Relaxed structures from a DFT study of the Σ13 (31-40) twin boundary in WC-type TaN

They can include metastable forms and reference structures, such as a clean host or a free molecule. Learned potentials proposed many of the starting structures, and made any amorphous part.

One form of the boundary (36 N and 36 Ta atoms), relaxed in r2SCAN:
72
Lattice="2.8847 0 0 0 10.5877 0 0 0 25.9979" pbc="T T T"
N 0.721 2.123 0.133
Ta 2.164 3.761 0.603
N 0.721 9.875 0.819
Ta 2.164 0.918 1.316
N 0.721 7.032 1.519
Ta 2.164 8.647 1.982
N 0.721 4.183 2.239
Ta 2.164 5.832 2.688
N 0.721 1.347 3.013
Ta 2.164 2.979 3.456
N 0.721 9.023 3.606
Ta 2.164 0.021 4.127
N 0.721 6.286 4.363
N 0.721 3.467 4.944
Ta 2.164 7.896 4.931
Ta 2.164 5.03 5.432
N 2.164 1.136 6.038
Ta 0.721 10.223 6.58
N 2.164 6.524 6.994
Ta 0.721 2.417 7.106
N 2.164 3.942 7.145
Ta 0.721 5.24 7.963
N 2.164 9.939 8.118
Ta 2.164 7.969 8.452
N 2.164 1.957 8.863
Ta 0.721 0.336 9.342
N 2.164 4.822 9.647
Ta 0.721 3.167 10.055
N 2.164 7.591 10.467
Ta 0.721 6.036 10.779
N 2.164 10.481 10.99
Ta 0.721 8.84 11.451
N 2.164 2.748 11.703
Ta 0.721 1.119 12.171
N 2.164 5.597 12.425
Ta 0.721 3.972 12.876
N 2.164 8.465 13.132
Ta 0.721 6.827 13.602
N 2.164 0.713 13.818
Ta 0.721 9.67 14.315
N 2.164 3.556 14.518
Ta 0.721 1.941 14.981
N 2.164 6.405 15.238
Ta 0.721 4.756 15.687
N 2.164 9.24 16.012
Ta 0.721 7.609 16.455
N 2.164 1.565 16.605
Ta 0.721 10.566 17.126
N 2.164 4.302 17.362
Ta 0.721 2.692 17.93
N 2.164 7.12 17.943
Ta 0.721 5.558 18.431
N 0.721 9.451 19.037
Ta 2.164 0.365 19.579
N 0.721 4.064 19.993
N 0.721 6.646 20.144
Ta 2.164 8.171 20.105
Ta 2.164 5.348 20.962
N 0.721 0.649 21.117
Ta 0.721 2.619 21.451
N 0.721 8.631 21.862
Ta 2.164 10.252 22.341
N 0.721 5.766 22.646
Ta 2.164 7.42 23.054
N 0.721 2.996 23.466
Ta 2.164 4.551 23.778
N 0.721 0.107 23.989
Ta 2.164 1.748 24.45
N 0.721 7.84 24.702
Ta 2.164 9.469 25.17
N 0.721 4.991 25.424
Ta 2.164 6.615 25.875

One form of the boundary (36 N and 36 Ta atoms), relaxed in r2SCAN:
72
Lattice="2.8847 0 0 0 10.5877 0 0 0 26.4645" pbc="T T T"
N 1.442 4.019 0.111
Ta 0 5.663 0.579
N 1.442 1.177 0.81
Ta 0 2.791 1.291
N 1.442 8.917 1.495
Ta 0 10.559 1.982
N 1.442 6.069 2.232
Ta 0 7.722 2.741
N 1.442 3.243 2.848
Ta 0 4.74 3.344
N 1.442 0.316 3.579
N 1.442 8.233 4.232
Ta 1.442 2.083 4.609
Ta 0 9.763 4.689
N 1.442 5.024 4.811
Ta 0 5.512 6.146
N 1.442 10.032 6.232
Ta 1.442 8.047 6.744
N 1.442 2.101 6.915
Ta 0 0.527 7.346
N 1.442 4.931 7.748
Ta 0 3.292 8.07
N 1.442 7.717 8.698
Ta 0 6.163 8.947
N 1.442 0.064 9.035
Ta 0 9.005 9.568
N 1.442 2.896 9.758
Ta 0 1.273 10.231
N 1.442 5.72 10.563
Ta 0 4.097 10.98
N 1.442 8.619 11.238
Ta 0 6.97 11.723
N 1.442 0.863 11.899
Ta 0 9.832 12.384
N 1.442 3.699 12.631
Ta 0 2.074 13.099
N 1.442 6.569 13.343
Ta 0 4.925 13.811
N 1.442 9.411 14.042
Ta 0 7.797 14.523
N 1.442 1.671 14.727
Ta 0 0.029 15.215
N 1.442 4.519 15.464
Ta 0 2.866 15.974
N 1.442 7.344 16.08
Ta 0 5.847 16.576
N 1.442 10.272 16.811
N 1.442 2.354 17.464
Ta 1.442 8.505 17.841
Ta 0 0.825 17.921
N 1.442 5.564 18.043
Ta 0 5.076 19.379
N 1.442 0.556 19.464
Ta 1.442 2.541 19.976
N 1.442 8.487 20.147
Ta 0 10.061 20.578
N 1.442 5.657 20.98
Ta 0 7.296 21.302
N 1.442 2.871 21.93
Ta 0 4.424 22.18
N 1.442 10.524 22.268
Ta 0 1.582 22.801
N 1.442 7.691 22.99
Ta 0 9.314 23.464
N 1.442 4.868 23.795
Ta 0 6.491 24.212
N 1.442 1.969 24.47
Ta 0 3.618 24.955
N 1.442 9.724 25.132
Ta 0 0.756 25.616
N 1.442 6.889 25.863
Ta 0 8.514 26.331

One form of the boundary (34 N and 34 Ta atoms), relaxed in r2SCAN:
68
Lattice="2.8847 0 0 0 10.5877 0 0 0 24.4452" pbc="T T T"
N 0.721 3.616 0.167
Ta 2.164 5.254 0.63
N 0.721 0.773 0.814
Ta 2.164 2.402 1.328
N 0.721 8.519 1.534
Ta 2.164 10.136 1.978
N 0.721 5.683 2.264
Ta 2.164 7.325 2.721
N 0.721 2.842 3.025
Ta 2.164 4.483 3.477
N 0.721 10.509 3.613
Ta 2.164 1.511 4.108
N 0.721 7.782 4.428
Ta 2.164 9.385 4.928
N 0.721 4.955 4.952
Ta 2.164 6.512 5.473
N 2.164 2.57 6.047
Ta 0.721 1.072 6.527
Ta 0.721 3.823 7.117
N 2.164 5.343 7.129
N 2.164 8.083 7.329
Ta 0.721 6.577 8.01
N 2.164 0.457 8.096
Ta 0.721 9.372 8.415
N 2.164 3.312 8.834
Ta 0.721 1.689 9.29
N 2.164 6.159 9.65
Ta 0.721 4.515 10.042
N 2.164 9.011 10.163
Ta 0.721 7.393 10.737
N 2.164 1.257 10.923
Ta 0.721 10.214 11.364
N 2.164 4.104 11.684
Ta 0.721 2.478 12.117
N 2.164 6.972 12.389
Ta 0.721 5.334 12.853
N 2.164 9.815 13.036
Ta 0.721 8.186 13.551
N 2.164 2.069 13.757
Ta 0.721 0.452 14.201
N 2.164 4.904 14.487
Ta 0.721 3.263 14.943
N 2.164 7.746 15.248
Ta 0.721 6.105 15.7
N 2.164 0.078 15.836
Ta 0.721 9.077 16.331
N 2.164 2.806 16.651
Ta 0.721 1.202 17.151
N 2.164 5.632 17.174
Ta 0.721 4.076 17.696
N 0.721 8.018 18.27
Ta 2.164 9.516 18.75
Ta 2.164 6.765 19.339
N 0.721 5.244 19.352
N 0.721 2.505 19.552
Ta 2.164 4.011 20.233
N 0.721 10.13 20.318
Ta 2.164 1.215 20.638
N 0.721 7.276 21.056
Ta 2.164 8.899 21.512
N 0.721 4.429 21.872
Ta 2.164 6.072 22.265
N 0.721 1.577 22.386
Ta 2.164 3.195 22.959
N 0.721 9.33 23.146
Ta 2.164 0.374 23.586
N 0.721 6.484 23.906
Ta 2.164 8.109 24.339

The boundary's supercell (108 N and 108 Ta atoms), relaxed in r2SCAN:
216
Lattice="8.6542 0 0 0 10.5877 0 0 0 25.9979" pbc="T T T"
N 0.721 2.124 0.131
N 3.606 2.124 0.131
N 6.491 2.124 0.131
Ta 2.164 3.762 0.602
Ta 5.048 3.762 0.602
Ta 7.933 3.762 0.602
N 0.721 9.876 0.817
N 3.606 9.876 0.817
N 6.491 9.876 0.817
Ta 2.164 0.919 1.314
Ta 5.048 0.919 1.314
Ta 7.933 0.919 1.314
N 0.721 7.033 1.517
N 3.606 7.033 1.517
N 6.491 7.033 1.517
Ta 2.164 8.648 1.98
Ta 5.048 8.648 1.98
Ta 7.933 8.648 1.98
N 0.721 4.184 2.238
N 3.606 4.184 2.238
N 6.491 4.184 2.238
Ta 2.164 5.833 2.687
Ta 5.048 5.833 2.687
Ta 7.933 5.833 2.687
N 0.721 1.348 3.011
N 3.606 1.348 3.011
N 6.491 1.348 3.011
Ta 2.164 2.98 3.455
Ta 5.048 2.98 3.455
Ta 7.933 2.98 3.454
N 0.721 9.025 3.604
N 3.606 9.025 3.604
N 6.491 9.025 3.604
Ta 2.164 0.023 4.125
Ta 5.048 0.023 4.125
Ta 7.933 0.023 4.125
N 0.721 6.286 4.361
N 3.606 6.286 4.361
N 6.491 6.286 4.361
N 0.721 3.468 4.943
N 3.606 3.468 4.943
N 6.491 3.468 4.942
Ta 2.164 7.896 4.929
Ta 5.048 7.897 4.929
Ta 7.933 7.897 4.928
Ta 2.164 5.03 5.431
Ta 5.048 5.03 5.431
Ta 7.933 5.03 5.431
N 2.164 1.136 6.036
N 5.048 1.135 6.036
N 7.933 1.136 6.036
Ta 0.721 10.221 6.578
Ta 3.606 10.222 6.578
Ta 6.491 10.221 6.578
N 2.164 6.524 6.993
N 5.048 6.524 6.993
N 7.933 6.524 6.993
Ta 0.721 2.416 7.104
Ta 3.606 2.416 7.104
Ta 6.491 2.416 7.105
N 2.164 3.941 7.143
N 5.048 3.941 7.143
N 7.933 3.941 7.143
Ta 0.721 5.239 7.962
Ta 3.606 5.239 7.962
Ta 6.491 5.239 7.962
N 2.164 9.937 8.116
N 5.048 9.937 8.116
N 7.933 9.937 8.116
Ta 2.164 7.968 8.452
Ta 5.048 7.968 8.452
Ta 7.933 7.968 8.452
N 2.164 1.956 8.861
N 5.048 1.956 8.861
N 7.933 1.956 8.861
Ta 0.721 0.335 9.34
Ta 3.606 0.335 9.34
Ta 6.491 0.335 9.34
N 2.164 4.821 9.646
N 5.048 4.821 9.645
N 7.933 4.821 9.645
Ta 0.721 3.166 10.053
Ta 3.606 3.166 10.053
Ta 6.491 3.166 10.053
N 2.164 7.59 10.466
N 5.048 7.59 10.466
N 7.933 7.59 10.466
Ta 0.721 6.035 10.778
Ta 3.606 6.035 10.778
Ta 6.491 6.035 10.778
N 2.164 10.48 10.988
N 5.048 10.48 10.988
N 7.933 10.48 10.988
Ta 0.721 8.839 11.45
Ta 3.606 8.839 11.45
Ta 6.491 8.839 11.45
N 2.164 2.747 11.702
N 5.048 2.747 11.702
N 7.933 2.747 11.702
Ta 0.721 1.118 12.169
Ta 3.606 1.118 12.169
Ta 6.491 1.118 12.169
N 2.164 5.596 12.424
N 5.048 5.596 12.424
N 7.933 5.596 12.424
Ta 0.721 3.971 12.875
Ta 3.606 3.971 12.875
Ta 6.491 3.971 12.875
N 2.164 8.464 13.13
N 5.048 8.464 13.13
N 7.933 8.464 13.13
Ta 0.721 6.826 13.601
Ta 3.606 6.826 13.601
Ta 6.491 6.826 13.601
N 2.164 0.712 13.816
N 5.048 0.712 13.816
N 7.933 0.712 13.816
Ta 0.721 9.669 14.313
Ta 3.606 9.669 14.313
Ta 6.491 9.669 14.313
N 2.164 3.555 14.516
N 5.048 3.555 14.516
N 7.933 3.555 14.516
Ta 0.721 1.94 14.979
Ta 3.606 1.94 14.979
Ta 6.491 1.94 14.979
N 2.164 6.404 15.237
N 5.048 6.404 15.237
N 7.933 6.404 15.237
Ta 0.721 4.755 15.686
Ta 3.606 4.755 15.686
Ta 6.491 4.755 15.686
N 2.164 9.239 16.01
N 5.048 9.239 16.01
N 7.933 9.239 16.01
Ta 0.721 7.608 16.453
Ta 3.606 7.608 16.454
Ta 6.491 7.608 16.454
N 2.164 1.563 16.603
N 5.048 1.563 16.603
N 7.933 1.563 16.603
Ta 0.721 10.565 17.124
Ta 3.606 10.565 17.123
Ta 6.491 10.565 17.124
N 2.164 4.301 17.36
N 5.048 4.301 17.36
N 7.933 4.301 17.36
Ta 0.721 2.691 17.927
Ta 3.606 2.691 17.928
Ta 6.491 2.691 17.928
N 2.164 7.12 17.941
N 5.048 7.12 17.941
N 7.933 7.12 17.942
Ta 0.721 5.558 18.43
Ta 3.606 5.557 18.43
Ta 6.491 5.557 18.43
N 0.721 9.452 19.034
N 3.606 9.452 19.035
N 6.491 9.452 19.035
Ta 2.164 0.367 19.577
Ta 5.048 0.366 19.577
Ta 7.933 0.366 19.577
N 0.721 4.064 19.992
N 3.606 4.064 19.992
N 6.491 4.064 19.992
N 0.721 6.646 20.142
N 3.606 6.646 20.142
N 6.491 6.647 20.142
Ta 2.164 8.172 20.104
Ta 5.048 8.171 20.103
Ta 7.933 8.172 20.103
Ta 2.164 5.348 20.961
Ta 5.048 5.348 20.961
Ta 7.933 5.349 20.961
N 0.721 0.651 21.115
N 3.606 0.651 21.115
N 6.491 0.651 21.115
Ta 0.721 2.62 21.451
Ta 3.606 2.62 21.451
Ta 6.491 2.62 21.451
N 0.721 8.632 21.86
N 3.606 8.632 21.86
N 6.491 8.632 21.86
Ta 2.164 10.253 22.339
Ta 5.048 10.253 22.339
Ta 7.933 10.253 22.339
N 0.721 5.766 22.644
N 3.606 5.766 22.644
N 6.491 5.767 22.645
Ta 2.164 7.422 23.052
Ta 5.048 7.422 23.052
Ta 7.933 7.422 23.052
N 0.721 2.998 23.465
N 3.606 2.998 23.465
N 6.491 2.998 23.465
Ta 2.164 4.553 23.777
Ta 5.048 4.553 23.777
Ta 7.933 4.553 23.777
N 0.721 0.108 23.987
N 3.606 0.108 23.987
N 6.491 0.108 23.987
Ta 2.164 1.749 24.449
Ta 5.048 1.749 24.449
Ta 7.933 1.749 24.449
N 0.721 7.841 24.701
N 3.606 7.84 24.701
N 6.491 7.841 24.701
Ta 2.164 9.47 25.168
Ta 5.048 9.47 25.168
Ta 7.933 9.47 25.168
N 0.721 4.992 25.423
N 3.606 4.992 25.423
N 6.491 4.992 25.423
Ta 2.164 6.616 25.874
Ta 5.048 6.616 25.874
Ta 7.933 6.617 25.874

The cleaved cell (36 N and 36 Ta atoms, net moment 1 μB), relaxed in r2SCAN:
72
Lattice="2.8847 0 0 0 10.5877 0 0 0 38.9979" pbc="T T F"
N 2.165 1.993 6.732
Ta 0.723 0.571 7.07
N 2.165 4.822 7.439
Ta 0.723 3.31 7.709
N 2.165 7.635 8.153
Ta 0.723 6.076 8.404
N 2.165 10.531 8.644
Ta 0.723 8.851 9.098
N 2.165 2.824 9.383
Ta 0.723 1.173 9.836
N 2.165 5.658 10.09
Ta 0.723 4.032 10.54
N 2.165 8.519 10.794
Ta 0.723 6.882 11.259
N 2.165 0.767 11.485
Ta 0.723 9.727 11.971
N 2.165 3.611 12.187
Ta 0.723 1.999 12.643
N 2.165 6.46 12.902
Ta 0.723 4.817 13.349
N 2.165 9.295 13.673
Ta 0.723 7.664 14.115
N 2.165 1.621 14.269
Ta 0.723 0.031 14.783
N 2.165 4.36 15.026
Ta 0.723 2.75 15.59
N 2.165 7.178 15.606
Ta 0.723 5.617 16.092
N 0.723 9.506 16.694
Ta 2.165 0.42 17.237
N 0.723 4.122 17.65
N 0.723 6.703 17.806
Ta 2.165 8.227 17.763
Ta 2.165 5.406 18.623
N 0.723 0.704 18.776
Ta 0.723 2.675 19.107
N 0.723 8.685 19.524
Ta 2.165 10.304 20.002
N 0.723 5.825 20.306
Ta 2.165 7.477 20.721
N 0.723 3.054 21.117
Ta 2.165 4.61 21.433
N 0.723 0.153 21.647
Ta 2.165 1.799 22.097
N 0.723 7.894 22.373
Ta 2.165 9.517 22.839
N 0.723 5.053 23.076
Ta 2.165 6.677 23.55
N 0.723 2.174 23.764
Ta 2.165 3.819 24.236
N 0.723 9.92 24.491
Ta 2.165 0.957 24.948
N 0.723 7.092 25.203
Ta 2.165 8.716 25.697
N 0.723 4.236 25.849
Ta 2.165 5.876 26.361
N 0.723 1.352 26.578
Ta 2.165 2.982 27.022
N 0.723 9.109 27.351
Ta 2.165 0.164 27.85
N 0.723 6.295 28.045
N 0.723 3.552 28.437
Ta 2.165 7.927 28.565
Ta 2.165 4.959 29.098
Ta 0.723 2.13 29.903
N 2.165 0.787 30.495
Ta 0.723 9.862 30.601
N 2.165 6.304 30.655
N 2.165 3.528 30.832
Ta 0.723 4.907 31.571
N 2.165 9.171 31.885
Ta 2.165 7.329 32.266

The cleaved cell (36 N and 36 Ta atoms, net moment 2.3 μB), relaxed in r2SCAN:
72
Lattice="2.8847 0 0 0 10.5877 0 0 0 38.9979" pbc="T T F"
N 2.165 1.213 6.871
Ta 0.723 10.39 7.218
N 2.165 3.962 7.645
Ta 0.723 2.497 7.907
N 2.165 6.621 8.024
Ta 0.723 5.268 8.564
N 2.165 9.929 8.724
Ta 2.165 8.005 9.34
N 2.165 1.983 9.601
Ta 0.723 0.329 10.014
N 2.165 4.831 10.306
Ta 0.723 3.183 10.755
N 2.165 7.577 11.3
Ta 0.723 6.019 11.506
N 2.165 10.482 11.7
Ta 0.723 8.849 12.212
N 2.165 2.75 12.418
Ta 0.723 1.122 12.876
N 2.165 5.584 13.16
Ta 0.723 3.967 13.598
N 2.165 8.464 13.884
Ta 0.723 6.819 14.343
N 2.165 0.714 14.54
Ta 0.723 9.671 15.05
N 2.165 3.551 15.245
Ta 0.723 1.935 15.703
N 2.165 6.398 15.978
Ta 0.723 4.75 16.419
N 2.165 9.235 16.748
Ta 0.723 7.602 17.194
N 2.165 1.559 17.333
Ta 0.723 10.56 17.854
N 2.165 4.294 18.094
Ta 0.723 2.685 18.656
N 2.165 7.11 18.682
Ta 0.723 5.548 19.167
N 0.723 9.442 19.765
Ta 2.165 0.355 20.308
N 0.723 4.056 20.729
Ta 2.165 8.162 20.835
N 0.723 6.636 20.88
Ta 2.165 5.339 21.698
N 0.723 0.642 21.846
Ta 0.723 2.611 22.187
N 0.723 8.624 22.593
Ta 2.165 10.244 23.072
N 0.723 5.756 23.38
Ta 2.165 7.413 23.787
N 0.723 2.987 24.199
Ta 2.165 4.542 24.514
N 0.723 0.098 24.72
Ta 2.165 1.74 25.184
N 0.723 7.832 25.433
Ta 2.165 9.462 25.9
N 0.723 4.979 26.159
Ta 2.165 6.605 26.603
N 0.723 2.118 26.865
Ta 2.165 3.75 27.342
N 0.723 9.873 27.545
Ta 2.165 0.914 28.046
N 0.723 7.023 28.24
Ta 2.165 8.643 28.712
N 0.723 4.157 28.974
Ta 2.165 5.814 29.418
N 0.723 1.317 29.717
Ta 2.165 2.956 30.224
N 0.723 9.032 30.331
Ta 2.165 0.019 30.817
N 0.723 6.257 31.035
Ta 2.165 7.864 31.552
N 0.723 3.586 31.709
Ta 2.165 5.015 32.127
